Relaxed structures from a DFT study of an adlayer of atomic B on Mo(110)

They can include metastable forms and reference structures, such as a clean host or a free molecule. Learned potentials proposed many of the starting structures, and made any amorphous part.

A slab (B12Mo64), relaxed in rev-vdW-DF2 with the first 32 atoms held:
76
Lattice="10.9074 0 0 -3.6358 10.2836 0 0 0 22.5" pbc="T T F"
Mo 0 0 6
Mo 2.727 0 6
Mo 5.454 0 6
Mo 8.181 0 6
Mo -0.909 2.571 6
Mo 1.818 2.571 6
Mo 4.545 2.571 6
Mo 7.272 2.571 6
Mo -1.818 5.142 6
Mo 0.909 5.142 6
Mo 3.636 5.142 6
Mo 6.363 5.142 6
Mo -2.727 7.713 6
Mo 0 7.713 6
Mo 2.727 7.713 6
Mo 5.454 7.713 6
Mo 0.909 1.285 8.226
Mo 3.636 1.285 8.226
Mo 6.363 1.285 8.226
Mo 9.089 1.285 8.226
Mo 0 3.856 8.226
Mo 2.727 3.856 8.226
Mo 5.454 3.856 8.226
Mo 8.181 3.856 8.226
Mo -0.909 6.427 8.226
Mo 1.818 6.427 8.226
Mo 4.545 6.427 8.226
Mo 7.272 6.427 8.226
Mo -1.818 8.998 8.226
Mo 0.909 8.998 8.226
Mo 3.636 8.998 8.226
Mo 6.363 8.998 8.226
Mo 0.038 0.006 10.437
Mo -0.901 2.579 10.449
Mo 5.446 7.705 10.449
Mo 4.507 10.278 10.437
Mo 2.747 0.007 10.473
Mo 4.558 2.54 10.489
Mo 1.844 2.552 10.455
Mo 7.244 2.555 10.462
Mo 3.628 5.127 10.458
Mo 6.34 5.099 10.454
Mo -1.795 5.184 10.454
Mo 0.917 5.158 10.458
Mo -2.699 7.729 10.463
Mo -0.013 7.743 10.489
Mo 2.701 7.731 10.455
Mo 1.797 10.277 10.473
Mo 9.207 1.232 12.599
Mo 3.632 1.304 12.625
Mo 0.17 3.706 12.644
Mo 2.761 3.866 12.64
Mo 8.218 3.854 12.582
Mo 1.785 6.419 12.64
Mo 7.235 6.431 12.582
Mo 4.375 6.579 12.644
Mo 0.915 8.983 12.625
Mo 6.246 9.052 12.6
Mo 0.974 1.203 12.658
Mo 6.448 1.404 12.741
Mo -1.904 8.88 12.74
Mo 3.57 9.084 12.658
Mo 5.372 4.036 12.84
Mo -0.827 6.249 12.839
B 8.079 2.095 14.244
B 9.649 2.767 14.171
B 5.805 7.518 14.172
B 7.375 8.19 14.244
B 6.765 3.064 14.324
B -1.098 4.429 14.292
B 5.644 5.855 14.292
B -2.219 7.22 14.323
B 6.907 4.767 14.46
B 8.546 5.517 14.46
B 8.307 3.732 14.867
B 7.146 6.553 14.867

A slab (B12Mo64), relaxed in rev-vdW-DF2 with the first 32 atoms held:
76
Lattice="10.9074 0 0 -3.6358 10.2836 0 0 0 22.5" pbc="T T F"
Mo 0 0 6
Mo 2.727 0 6
Mo 5.454 0 6
Mo 8.181 0 6
Mo -0.909 2.571 6
Mo 1.818 2.571 6
Mo 4.545 2.571 6
Mo 7.272 2.571 6
Mo -1.818 5.142 6
Mo 0.909 5.142 6
Mo 3.636 5.142 6
Mo 6.363 5.142 6
Mo -2.727 7.713 6
Mo 0 7.713 6
Mo 2.727 7.713 6
Mo 5.454 7.713 6
Mo 0.909 1.285 8.226
Mo 3.636 1.285 8.226
Mo 6.363 1.285 8.226
Mo 9.089 1.285 8.226
Mo 0 3.856 8.226
Mo 2.727 3.856 8.226
Mo 5.454 3.856 8.226
Mo 8.181 3.856 8.226
Mo -0.909 6.427 8.226
Mo 1.818 6.427 8.226
Mo 4.545 6.427 8.226
Mo 7.272 6.427 8.226
Mo -1.818 8.998 8.226
Mo 0.909 8.998 8.226
Mo 3.636 8.998 8.226
Mo 6.363 8.998 8.226
Mo 3.574 5.071 10.344
Mo 0.045 0.03 10.443
Mo 2.759 0.013 10.449
Mo 1.796 2.527 10.413
Mo 5.501 7.801 10.37
Mo 8.169 0.006 10.482
Mo 4.568 2.542 10.503
Mo 7.251 2.546 10.495
Mo 9.978 2.587 10.486
Mo 6.388 5.115 10.455
Mo -1.802 5.172 10.463
Mo 0.892 5.154 10.462
Mo -2.691 7.721 10.502
Mo 0.015 7.729 10.505
Mo 2.684 7.74 10.455
Mo 1.834 10.266 10.513
Mo 4.486 6.443 12.21
Mo 0.99 1.224 12.629
Mo 3.639 1.3 12.606
Mo 2.7 3.841 12.598
Mo 8.116 3.971 12.607
Mo 0.934 9.001 12.619
Mo 9.211 1.237 12.692
Mo 0.113 3.73 12.672
Mo -1.812 8.944 12.677
Mo 6.356 9.059 12.682
Mo 6.454 1.425 12.799
Mo 5.286 3.981 12.844
Mo -0.851 6.295 12.784
Mo 1.899 6.432 12.802
Mo 3.658 8.947 12.815
Mo 7.01 6.549 12.869
B 3.625 5.304 13.993
B 5.227 7.653 13.991
B -2.286 7.389 14.06
B 9.565 2.903 14.211
B 8.032 2.207 14.296
B 6.702 3.158 14.342
B -1.196 4.568 14.264
B 5.234 5.92 14.303
B 3.702 6.982 14.26
B 6.756 4.869 14.425
B 8.429 5.652 14.361
B 8.199 3.912 14.885

A slab (B12Mo64), relaxed in rev-vdW-DF2 with the first 32 atoms held:
76
Lattice="10.9074 0 0 -3.6358 10.2836 0 0 0 22.5" pbc="T T F"
Mo 0 0 6
Mo 2.727 0 6
Mo 5.454 0 6
Mo 8.181 0 6
Mo -0.909 2.571 6
Mo 1.818 2.571 6
Mo 4.545 2.571 6
Mo 7.272 2.571 6
Mo -1.818 5.142 6
Mo 0.909 5.142 6
Mo 3.636 5.142 6
Mo 6.363 5.142 6
Mo -2.727 7.713 6
Mo 0 7.713 6
Mo 2.727 7.713 6
Mo 5.454 7.713 6
Mo 0.909 1.285 8.226
Mo 3.636 1.285 8.226
Mo 6.363 1.285 8.226
Mo 9.089 1.285 8.226
Mo 0 3.856 8.226
Mo 2.727 3.856 8.226
Mo 5.454 3.856 8.226
Mo 8.181 3.856 8.226
Mo -0.909 6.427 8.226
Mo 1.818 6.427 8.226
Mo 4.545 6.427 8.226
Mo 7.272 6.427 8.226
Mo -1.818 8.998 8.226
Mo 0.909 8.998 8.226
Mo 3.636 8.998 8.226
Mo 6.363 8.998 8.226
Mo 0.04 0.032 10.415
Mo 1.792 2.529 10.422
Mo 9.961 2.57 10.438
Mo 3.569 5.079 10.373
Mo 2.714 7.749 10.45
Mo 5.508 7.791 10.354
Mo 8.153 0.007 10.465
Mo 7.243 2.55 10.484
Mo 4.545 2.553 10.521
Mo 6.397 5.116 10.489
Mo -1.794 5.163 10.466
Mo 0.893 5.162 10.46
Mo -2.689 7.704 10.503
Mo 0.036 7.709 10.527
Mo -0.89 10.272 10.468
Mo 1.822 10.272 10.519
Mo 4.515 6.482 12.209
Mo 0.99 1.205 12.612
Mo 9.185 1.216 12.645
Mo 3.634 1.336 12.636
Mo 0.06 3.696 12.612
Mo 8.124 3.933 12.602
Mo -1.845 8.997 12.635
Mo 0.912 9.016 12.62
Mo 6.352 9.033 12.601
Mo 2.682 3.855 12.671
Mo 6.441 1.404 12.786
Mo -1.044 6.417 12.815
Mo 3.626 8.928 12.824
Mo 5.285 4.006 12.882
Mo 1.858 6.433 12.933
Mo 7.076 6.55 12.884
B 3.678 5.333 14
B 5.286 7.677 14.004
B 0.477 5.289 14.051
B 9.556 2.852 14.163
B 8.033 2.182 14.283
B 6.685 3.111 14.337
B -1.1 4.577 14.335
B 8.382 5.489 14.319
B 5.271 5.948 14.298
B 3.754 7.007 14.274
B 6.796 4.843 14.435
B 8.235 3.836 14.886

A slab (B16Mo64), relaxed in rev-vdW-DF2 with the first 32 atoms held:
80
Lattice="10.9074 0 0 -3.6358 10.2836 0 0 0 22.5" pbc="T T F"
Mo 0 0 6
Mo 2.727 0 6
Mo 5.454 0 6
Mo 8.181 0 6
Mo -0.909 2.571 6
Mo 1.818 2.571 6
Mo 4.545 2.571 6
Mo 7.272 2.571 6
Mo -1.818 5.142 6
Mo 0.909 5.142 6
Mo 3.636 5.142 6
Mo 6.363 5.142 6
Mo -2.727 7.713 6
Mo 0 7.713 6
Mo 2.727 7.713 6
Mo 5.454 7.713 6
Mo 0.909 1.285 8.226
Mo 3.636 1.285 8.226
Mo 6.363 1.285 8.226
Mo 9.089 1.285 8.226
Mo 0 3.856 8.226
Mo 2.727 3.856 8.226
Mo 5.454 3.856 8.226
Mo 8.181 3.856 8.226
Mo -0.909 6.427 8.226
Mo 1.818 6.427 8.226
Mo 4.545 6.427 8.226
Mo 7.272 6.427 8.226
Mo -1.818 8.998 8.226
Mo 0.909 8.998 8.226
Mo 3.636 8.998 8.226
Mo 6.363 8.998 8.226
Mo -0.941 10.228 10.303
Mo 4.582 2.644 10.374
Mo 6.39 5.179 10.426
Mo 8.16 7.67 10.423
Mo 8.179 0.006 10.483
Mo 10.894 0.002 10.458
Mo -0.909 2.588 10.52
Mo 1.768 2.64 10.452
Mo 7.273 2.568 10.498
Mo -1.79 5.129 10.475
Mo 0.93 5.138 10.502
Mo 3.618 5.164 10.483
Mo 0.043 7.663 10.468
Mo 2.72 7.711 10.529
Mo 5.44 7.746 10.49
Mo 1.841 10.26 10.46
Mo 3.528 1.262 12.23
Mo -1.706 8.859 12.515
Mo -0.909 6.384 12.632
Mo 7.308 6.41 12.627
Mo 0.958 1.221 12.672
Mo 9.081 1.185 12.733
Mo 5.388 3.919 12.653
Mo 8.034 3.881 12.668
Mo 4.644 6.428 12.661
Mo 3.663 9.204 12.716
Mo -0.103 3.82 12.832
Mo 2.685 3.794 12.799
Mo 1.911 6.61 12.813
Mo 6.565 8.946 12.802
Mo 0.846 9.124 12.782
Mo 6.124 1.437 12.922
B 4.324 2.478 13.962
B 2.625 0.105 14.058
B 7.701 2.269 14.225
B 5.044 8.067 14.188
B -2.658 9.798 14.201
B 4.281 0.761 14.325
B 2.756 1.888 14.333
B 1.3 2.807 14.284
B 9.202 2.971 14.274
B 3.509 7.374 14.267
B 10.464 0.352 14.445
B -0.283 2.125 14.441
B 2.186 8.319 14.35
B 7.481 0.532 14.488
B 5.22 9.806 14.454
B 2.186 10.027 14.451

A slab (B16Mo64), relaxed in rev-vdW-DF2 with the first 32 atoms held:
80
Lattice="10.9074 0 0 -3.6358 10.2836 0 0 0 22.5" pbc="T T F"
Mo 0 0 6
Mo 2.727 0 6
Mo 5.454 0 6
Mo 8.181 0 6
Mo -0.909 2.571 6
Mo 1.818 2.571 6
Mo 4.545 2.571 6
Mo 7.272 2.571 6
Mo -1.818 5.142 6
Mo 0.909 5.142 6
Mo 3.636 5.142 6
Mo 6.363 5.142 6
Mo -2.727 7.713 6
Mo 0 7.713 6
Mo 2.727 7.713 6
Mo 5.454 7.713 6
Mo 0.909 1.285 8.226
Mo 3.636 1.285 8.226
Mo 6.363 1.285 8.226
Mo 9.089 1.285 8.226
Mo 0 3.856 8.226
Mo 2.727 3.856 8.226
Mo 5.454 3.856 8.226
Mo 8.181 3.856 8.226
Mo -0.909 6.427 8.226
Mo 1.818 6.427 8.226
Mo 4.545 6.427 8.226
Mo 7.272 6.427 8.226
Mo -1.818 8.998 8.226
Mo 0.909 8.998 8.226
Mo 3.636 8.998 8.226
Mo 6.363 8.998 8.226
Mo -0.952 10.202 10.349
Mo 8.166 0.005 10.443
Mo 1.771 2.603 10.443
Mo 4.585 2.661 10.384
Mo 6.399 5.172 10.429
Mo 8.173 7.665 10.422
Mo 5.463 7.757 10.403
Mo 10.897 0.005 10.461
Mo -0.907 2.584 10.526
Mo 7.259 2.574 10.512
Mo -1.793 5.124 10.485
Mo 0.935 5.113 10.549
Mo 3.614 5.168 10.463
Mo 0.02 7.664 10.504
Mo 2.708 7.709 10.514
Mo 1.841 10.253 10.46
Mo 3.58 1.301 12.202
Mo 4.734 6.538 12.538
Mo 8.981 1.2 12.64
Mo -0.959 6.44 12.649
Mo 7.346 6.423 12.634
Mo -1.803 8.899 12.634
Mo 8.007 3.887 12.715
Mo 5.324 3.988 12.725
Mo 6.476 8.948 12.67
Mo 3.64 9.186 12.661
Mo 0.991 1.111 12.774
Mo -0.137 3.78 12.826
Mo 1.818 6.562 12.829
Mo 0.81 9.128 12.828
Mo 6.121 1.462 12.93
Mo 2.597 3.752 12.918
B 2.788 0.095 13.945
B 3.473 5.468 13.893
B 4.322 2.453 13.978
B 10.366 0.303 14.213
B 7.689 2.241 14.245
B 5.002 8.078 14.164
B 4.346 0.745 14.305
B 2.754 1.806 14.305
B 1.255 2.73 14.305
B 9.197 2.908 14.29
B 3.519 7.21 14.303
B 2.236 8.282 14.321
B -0.306 2.013 14.412
B 5.239 9.772 14.424
B 2.234 9.989 14.421
B 7.487 0.497 14.473

A slab (B16Mo64), relaxed in rev-vdW-DF2 with the first 32 atoms held:
80
Lattice="10.9074 0 0 -3.6358 10.2836 0 0 0 22.5" pbc="T T F"
Mo 0 0 6
Mo 2.727 0 6
Mo 5.454 0 6
Mo 8.181 0 6
Mo -0.909 2.571 6
Mo 1.818 2.571 6
Mo 4.545 2.571 6
Mo 7.272 2.571 6
Mo -1.818 5.142 6
Mo 0.909 5.142 6
Mo 3.636 5.142 6
Mo 6.363 5.142 6
Mo -2.727 7.713 6
Mo 0 7.713 6
Mo 2.727 7.713 6
Mo 5.454 7.713 6
Mo 0.909 1.285 8.226
Mo 3.636 1.285 8.226
Mo 6.363 1.285 8.226
Mo 9.089 1.285 8.226
Mo 0 3.856 8.226
Mo 2.727 3.856 8.226
Mo 5.454 3.856 8.226
Mo 8.181 3.856 8.226
Mo -0.909 6.427 8.226
Mo 1.818 6.427 8.226
Mo 4.545 6.427 8.226
Mo 7.272 6.427 8.226
Mo -1.818 8.998 8.226
Mo 0.909 8.998 8.226
Mo 3.636 8.998 8.226
Mo 6.363 8.998 8.226
Mo 4.524 2.609 10.435
Mo 7.246 2.557 10.41
Mo -1.796 5.145 10.445
Mo 6.372 5.182 10.414
Mo 0.043 7.689 10.427
Mo -0.92 10.276 10.394
Mo 1.837 10.262 10.442
Mo 8.195 0.013 10.451
Mo -0.917 2.59 10.493
Mo 1.801 2.602 10.485
Mo 0.939 5.133 10.505
Mo 3.627 5.153 10.476
Mo 2.739 7.692 10.492
Mo 5.462 7.734 10.489
Mo 8.177 7.695 10.469
Mo 7.27 10.282 10.463
Mo 3.622 1.157 12.546
Mo 7.962 3.833 12.535
Mo 0.894 1.257 12.632
Mo -0.899 6.399 12.643
Mo -1.706 8.914 12.605
Mo 3.738 9.141 12.645
Mo 9.059 1.234 12.707
Mo 6.181 1.382 12.734
Mo 5.359 3.881 12.662
Mo 4.686 6.402 12.655
Mo 7.364 6.372 12.729
Mo 0.885 8.997 12.659
Mo 2.598 3.805 12.815
Mo 1.929 6.566 12.781
Mo 6.588 8.955 12.825
Mo -0.136 3.855 12.878
B 4.166 2.692 13.983
B 9.099 4.944 13.972
B 2.379 0.245 14.167
B 7.637 2.279 14.195
B 3.529 7.358 14.246
B 5.069 8.052 14.18
B 2.265 9.969 14.168
B 1.189 2.822 14.324
B 9.088 3.153 14.339
B 2.186 8.29 14.263
B -2.765 9.843 14.265
B 10.374 0.418 14.446
B 7.421 0.541 14.414
B 2.618 1.984 14.374
B -0.406 2.172 14.448
B 5.171 9.826 14.416

A slab (B16Mo64), relaxed in rev-vdW-DF2 with the first 32 atoms held:
80
Lattice="10.9074 0 0 -3.6358 10.2836 0 0 0 22.5" pbc="T T F"
Mo 0 0 6
Mo 2.727 0 6
Mo 5.454 0 6
Mo 8.181 0 6
Mo -0.909 2.571 6
Mo 1.818 2.571 6
Mo 4.545 2.571 6
Mo 7.272 2.571 6
Mo -1.818 5.142 6
Mo 0.909 5.142 6
Mo 3.636 5.142 6
Mo 6.363 5.142 6
Mo -2.727 7.713 6
Mo 0 7.713 6
Mo 2.727 7.713 6
Mo 5.454 7.713 6
Mo 0.909 1.285 8.226
Mo 3.636 1.285 8.226
Mo 6.363 1.285 8.226
Mo 9.089 1.285 8.226
Mo 0 3.856 8.226
Mo 2.727 3.856 8.226
Mo 5.454 3.856 8.226
Mo 8.181 3.856 8.226
Mo -0.909 6.427 8.226
Mo 1.818 6.427 8.226
Mo 4.545 6.427 8.226
Mo 7.272 6.427 8.226
Mo -1.818 8.998 8.226
Mo 0.909 8.998 8.226
Mo 3.636 8.998 8.226
Mo 6.363 8.998 8.226
Mo 5.472 0.011 10.383
Mo 8.195 0.015 10.438
Mo 4.524 2.618 10.439
Mo 9.082 5.125 10.425
Mo 6.373 5.176 10.425
Mo 0.025 7.666 10.435
Mo -0.927 10.268 10.409
Mo -0.914 2.587 10.495
Mo 1.806 2.596 10.474
Mo 7.259 2.575 10.465
Mo 0.928 5.12 10.499
Mo 3.628 5.155 10.484
Mo 2.743 7.684 10.468
Mo 5.459 7.73 10.483
Mo 8.184 7.699 10.487
Mo 7.274 10.268 10.481
Mo 0.967 9.099 12.534
Mo 0.889 1.244 12.632
Mo 3.616 1.184 12.55
Mo 8.029 3.928 12.612
Mo -0.879 6.376 12.63
Mo 3.726 9.127 12.598
Mo 9.027 1.191 12.721
Mo 6.194 1.406 12.718
Mo 5.399 3.891 12.692
Mo 4.662 6.415 12.669
Mo 7.306 6.432 12.66
Mo -1.612 8.877 12.742
Mo -0.196 3.827 12.799
Mo 2.59 3.807 12.814
Mo 1.945 6.488 12.822
Mo 6.622 8.954 12.868
B 0.333 7.583 13.941
B 4.174 2.729 13.986
B 2.347 0.335 14.216
B 7.597 2.301 14.155
B 9.108 2.983 14.239
B 5.009 8.067 14.189
B 2.292 9.928 14.202
B 1.173 2.849 14.29
B 3.457 7.421 14.256
B -2.759 9.851 14.299
B 10.37 0.402 14.448
B 7.4 0.532 14.405
B 2.619 2.033 14.389
B -0.384 2.144 14.424
B 1.987 8.245 14.356
B 5.145 9.81 14.408

A slab (B19Mo64), relaxed in rev-vdW-DF2 with the first 32 atoms held:
83
Lattice="10.9074 0 0 -3.6358 10.2836 0 0 0 22.5" pbc="T T F"
Mo 0 0 6
Mo 2.727 0 6
Mo 5.454 0 6
Mo 8.181 0 6
Mo -0.909 2.571 6
Mo 1.818 2.571 6
Mo 4.545 2.571 6
Mo 7.272 2.571 6
Mo -1.818 5.142 6
Mo 0.909 5.142 6
Mo 3.636 5.142 6
Mo 6.363 5.142 6
Mo -2.727 7.713 6
Mo 0 7.713 6
Mo 2.727 7.713 6
Mo 5.454 7.713 6
Mo 0.909 1.285 8.226
Mo 3.636 1.285 8.226
Mo 6.363 1.285 8.226
Mo 9.089 1.285 8.226
Mo 0 3.856 8.226
Mo 2.727 3.856 8.226
Mo 5.454 3.856 8.226
Mo 8.181 3.856 8.226
Mo -0.909 6.427 8.226
Mo 1.818 6.427 8.226
Mo 4.545 6.427 8.226
Mo 7.272 6.427 8.226
Mo -1.818 8.998 8.226
Mo 0.909 8.998 8.226
Mo 3.636 8.998 8.226
Mo 6.363 8.998 8.226
Mo -0.934 10.246 10.303
Mo 4.579 2.642 10.375
Mo 6.368 5.158 10.406
Mo 0.055 7.656 10.45
Mo 8.163 7.66 10.428
Mo 1.856 10.281 10.432
Mo -0.911 2.584 10.515
Mo 1.749 2.641 10.469
Mo 7.279 2.557 10.512
Mo 0.898 5.141 10.545
Mo 9.084 5.117 10.483
Mo 3.612 5.169 10.482
Mo 2.72 7.713 10.524
Mo 5.442 7.733 10.505
Mo -3.634 10.28 10.466
Mo 4.537 10.276 10.461
Mo 3.536 1.32 12.247
Mo -1.637 8.916 12.458
Mo 5.378 3.93 12.639
Mo 9.061 1.171 12.654
Mo 8.032 3.885 12.694
Mo 4.655 6.427 12.682
Mo 7.313 6.386 12.713
Mo 3.595 9.185 12.737
Mo 0.887 9.251 12.726
Mo 0.947 1.115 12.766
Mo -0.11 3.783 12.843
Mo 2.645 3.766 12.838
Mo -0.912 6.42 12.793
Mo 1.96 6.474 12.811
Mo 6.52 8.864 12.82
Mo 6.136 1.468 12.895
B 4.336 2.489 13.983
B 0.446 7.503 14.02
B -2.656 7.869 14.048
B 2.656 0.137 14.05
B 4.971 8.069 14.198
B 7.711 2.208 14.288
B 1.288 2.776 14.344
B 9.197 2.904 14.295
B 3.45 7.405 14.273
B -2.64 9.587 14.329
B 4.299 0.771 14.362
B 2.764 1.894 14.364
B 2.001 8.235 14.423
B 5.209 9.809 14.41
B 10.463 0.277 14.467
B -0.278 2.073 14.5
B 2.165 10.024 14.527
B 7.411 0.518 14.556
B 9.048 1.236 14.957

A slab (B19Mo64), relaxed in rev-vdW-DF2 with the first 32 atoms held:
83
Lattice="10.9074 0 0 -3.6358 10.2836 0 0 0 22.5" pbc="T T F"
Mo 0 0 6
Mo 2.727 0 6
Mo 5.454 0 6
Mo 8.181 0 6
Mo -0.909 2.571 6
Mo 1.818 2.571 6
Mo 4.545 2.571 6
Mo 7.272 2.571 6
Mo -1.818 5.142 6
Mo 0.909 5.142 6
Mo 3.636 5.142 6
Mo 6.363 5.142 6
Mo -2.727 7.713 6
Mo 0 7.713 6
Mo 2.727 7.713 6
Mo 5.454 7.713 6
Mo 0.909 1.285 8.226
Mo 3.636 1.285 8.226
Mo 6.363 1.285 8.226
Mo 9.089 1.285 8.226
Mo 0 3.856 8.226
Mo 2.727 3.856 8.226
Mo 5.454 3.856 8.226
Mo 8.181 3.856 8.226
Mo -0.909 6.427 8.226
Mo 1.818 6.427 8.226
Mo 4.545 6.427 8.226
Mo 7.272 6.427 8.226
Mo -1.818 8.998 8.226
Mo 0.909 8.998 8.226
Mo 3.636 8.998 8.226
Mo 6.363 8.998 8.226
Mo 5.509 0.064 10.339
Mo 8.196 0.007 10.44
Mo 6.345 5.18 10.412
Mo -0.027 7.614 10.353
Mo 2.787 7.641 10.426
Mo -0.925 10.28 10.386
Mo -0.887 2.581 10.5
Mo 1.815 2.563 10.539
Mo 4.517 2.613 10.483
Mo 7.277 2.603 10.479
Mo 0.911 5.112 10.527
Mo 3.613 5.145 10.49
Mo 9.064 5.123 10.454
Mo 5.444 7.742 10.514
Mo 8.163 7.701 10.487
Mo -3.615 10.279 10.508
Mo 1.042 8.923 12.233
Mo 9.057 1.247 12.643
Mo 3.697 0.969 12.702
Mo 8.024 3.948 12.677
Mo 5.37 4.066 12.673
Mo -0.953 6.387 12.734
Mo 7.306 6.444 12.724
Mo 4.544 6.507 12.706
Mo -1.55 8.941 12.655
Mo 3.594 9.264 12.718
Mo 0.947 1.104 12.777
Mo 6.164 1.657 12.785
Mo -0.179 3.825 12.808
Mo 2.596 3.778 12.85
Mo 1.842 6.491 12.797
Mo 6.479 8.895 12.895
B 4.203 2.715 13.895
B 0.204 7.8 13.966
B 1.873 10.142 14.006
B -2.776 7.913 14.108
B 4.829 8.132 14.236
B 7.372 0.636 14.316
B 7.665 2.313 14.265
B 1.19 2.837 14.308
B 9.156 2.989 14.303
B 3.276 7.51 14.285
B 2.62 2.009 14.374
B -0.356 2.1 14.445
B 1.798 8.395 14.369
B 0.284 9.488 14.364
B 5.103 9.88 14.417
B 2.432 0.213 14.489
B 10.364 0.328 14.484
B -2.747 9.635 14.48
B 8.982 1.318 14.937

A slab (B19Mo64), relaxed in rev-vdW-DF2 with the first 32 atoms held:
83
Lattice="10.9074 0 0 -3.6358 10.2836 0 0 0 22.5" pbc="T T F"
Mo 0 0 6
Mo 2.727 0 6
Mo 5.454 0 6
Mo 8.181 0 6
Mo -0.909 2.571 6
Mo 1.818 2.571 6
Mo 4.545 2.571 6
Mo 7.272 2.571 6
Mo -1.818 5.142 6
Mo 0.909 5.142 6
Mo 3.636 5.142 6
Mo 6.363 5.142 6
Mo -2.727 7.713 6
Mo 0 7.713 6
Mo 2.727 7.713 6
Mo 5.454 7.713 6
Mo 0.909 1.285 8.226
Mo 3.636 1.285 8.226
Mo 6.363 1.285 8.226
Mo 9.089 1.285 8.226
Mo 0 3.856 8.226
Mo 2.727 3.856 8.226
Mo 5.454 3.856 8.226
Mo 8.181 3.856 8.226
Mo -0.909 6.427 8.226
Mo 1.818 6.427 8.226
Mo 4.545 6.427 8.226
Mo 7.272 6.427 8.226
Mo -1.818 8.998 8.226
Mo 0.909 8.998 8.226
Mo 3.636 8.998 8.226
Mo 6.363 8.998 8.226
Mo -0.934 10.256 10.293
Mo 8.2 0.01 10.446
Mo 4.579 2.64 10.387
Mo 6.367 5.153 10.406
Mo 8.152 7.667 10.399
Mo -0.893 2.56 10.537
Mo 1.748 2.639 10.488
Mo 7.283 2.561 10.51
Mo -1.788 5.125 10.49
Mo 0.918 5.145 10.501
Mo 3.607 5.154 10.497
Mo 0.057 7.662 10.453
Mo 2.717 7.699 10.506
Mo 5.434 7.723 10.505
Mo 1.862 10.272 10.467
Mo 7.258 10.282 10.478
Mo 3.527 1.297 12.257
Mo -1.661 8.94 12.411
Mo 3.647 9.186 12.645
Mo 8.065 3.839 12.661
Mo 5.392 3.95 12.668
Mo -0.925 6.426 12.708
Mo 4.651 6.415 12.687
Mo 7.343 6.378 12.671
Mo 9.102 1.175 12.753
Mo 2.704 3.791 12.796
Mo -0.067 3.911 12.804
Mo 1.882 6.606 12.767
Mo 0.847 9.175 12.762
Mo 0.955 1.143 12.85
Mo 6.131 1.473 12.929
Mo 6.53 8.862 12.852
B 4.321 2.482 13.988
B -2.604 7.823 14.001
B 2.684 0.099 14.062
B 7.736 2.262 14.239
B 4.96 8.056 14.247
B 3.452 7.358 14.286
B 2.136 8.312 14.338
B -2.618 9.523 14.323
B 7.477 0.511 14.434
B 4.295 0.756 14.354
B 2.745 1.887 14.357
B 9.264 2.94 14.385
B 1.228 2.724 14.482
B 5.218 9.736 14.513
B 2.203 10.02 14.457
B 10.478 0.137 14.56
B -0.316 1.781 14.696
B 3.64 9.058 14.938
B -0.167 3.392 14.951

A slab (B19Mo64), relaxed in rev-vdW-DF2 with the first 32 atoms held:
83
Lattice="10.9074 0 0 -3.6358 10.2836 0 0 0 22.5" pbc="T T F"
Mo 0 0 6
Mo 2.727 0 6
Mo 5.454 0 6
Mo 8.181 0 6
Mo -0.909 2.571 6
Mo 1.818 2.571 6
Mo 4.545 2.571 6
Mo 7.272 2.571 6
Mo -1.818 5.142 6
Mo 0.909 5.142 6
Mo 3.636 5.142 6
Mo 6.363 5.142 6
Mo -2.727 7.713 6
Mo 0 7.713 6
Mo 2.727 7.713 6
Mo 5.454 7.713 6
Mo 0.909 1.285 8.226
Mo 3.636 1.285 8.226
Mo 6.363 1.285 8.226
Mo 9.089 1.285 8.226
Mo 0 3.856 8.226
Mo 2.727 3.856 8.226
Mo 5.454 3.856 8.226
Mo 8.181 3.856 8.226
Mo -0.909 6.427 8.226
Mo 1.818 6.427 8.226
Mo 4.545 6.427 8.226
Mo 7.272 6.427 8.226
Mo -1.818 8.998 8.226
Mo 0.909 8.998 8.226
Mo 3.636 8.998 8.226
Mo 6.363 8.998 8.226
Mo 4.553 2.604 10.331
Mo -0.935 10.249 10.294
Mo 6.372 5.161 10.393
Mo 8.173 7.707 10.371
Mo 10.895 0.019 10.455
Mo 1.743 2.642 10.479
Mo 7.263 2.563 10.526
Mo 9.987 2.6 10.531
Mo -1.79 5.138 10.528
Mo 0.919 5.137 10.525
Mo 3.606 5.17 10.494
Mo 0.059 7.656 10.465
Mo 2.724 7.701 10.54
Mo 5.449 7.731 10.515
Mo 1.855 10.26 10.475
Mo 4.539 10.277 10.456
Mo 3.522 1.297 12.247
Mo -1.661 8.936 12.415
Mo 5.269 3.823 12.6
Mo 9.043 1.203 12.661
Mo -0.891 6.439 12.741
Mo 7.425 6.499 12.675
Mo 3.618 9.217 12.726
Mo 0.925 1.143 12.761
Mo 2.6 3.768 12.823
Mo 7.937 3.892 12.813
Mo 4.682 6.419 12.771
Mo 1.87 6.616 12.807
Mo 6.485 8.914 12.794
Mo 0.86 9.158 12.787
Mo 6.12 1.43 12.915
Mo -0.16 3.803 12.867
B 6.308 5.163 13.82
B 2.632 0.12 14.041
B 4.293 2.458 14.003
B -2.68 7.946 14.052
B 4.954 8.115 14.192
B 7.696 2.186 14.312
B 1.262 2.78 14.35
B 9.172 2.912 14.325
B 3.451 7.371 14.277
B -2.654 9.617 14.321
B 4.258 0.748 14.368
B 2.729 1.875 14.364
B 2.136 8.312 14.379
B 5.199 9.824 14.427
B 10.447 0.298 14.46
B -0.298 2.088 14.512
B 2.136 10.02 14.531
B 7.397 0.514 14.577
B 9.037 1.239 14.97
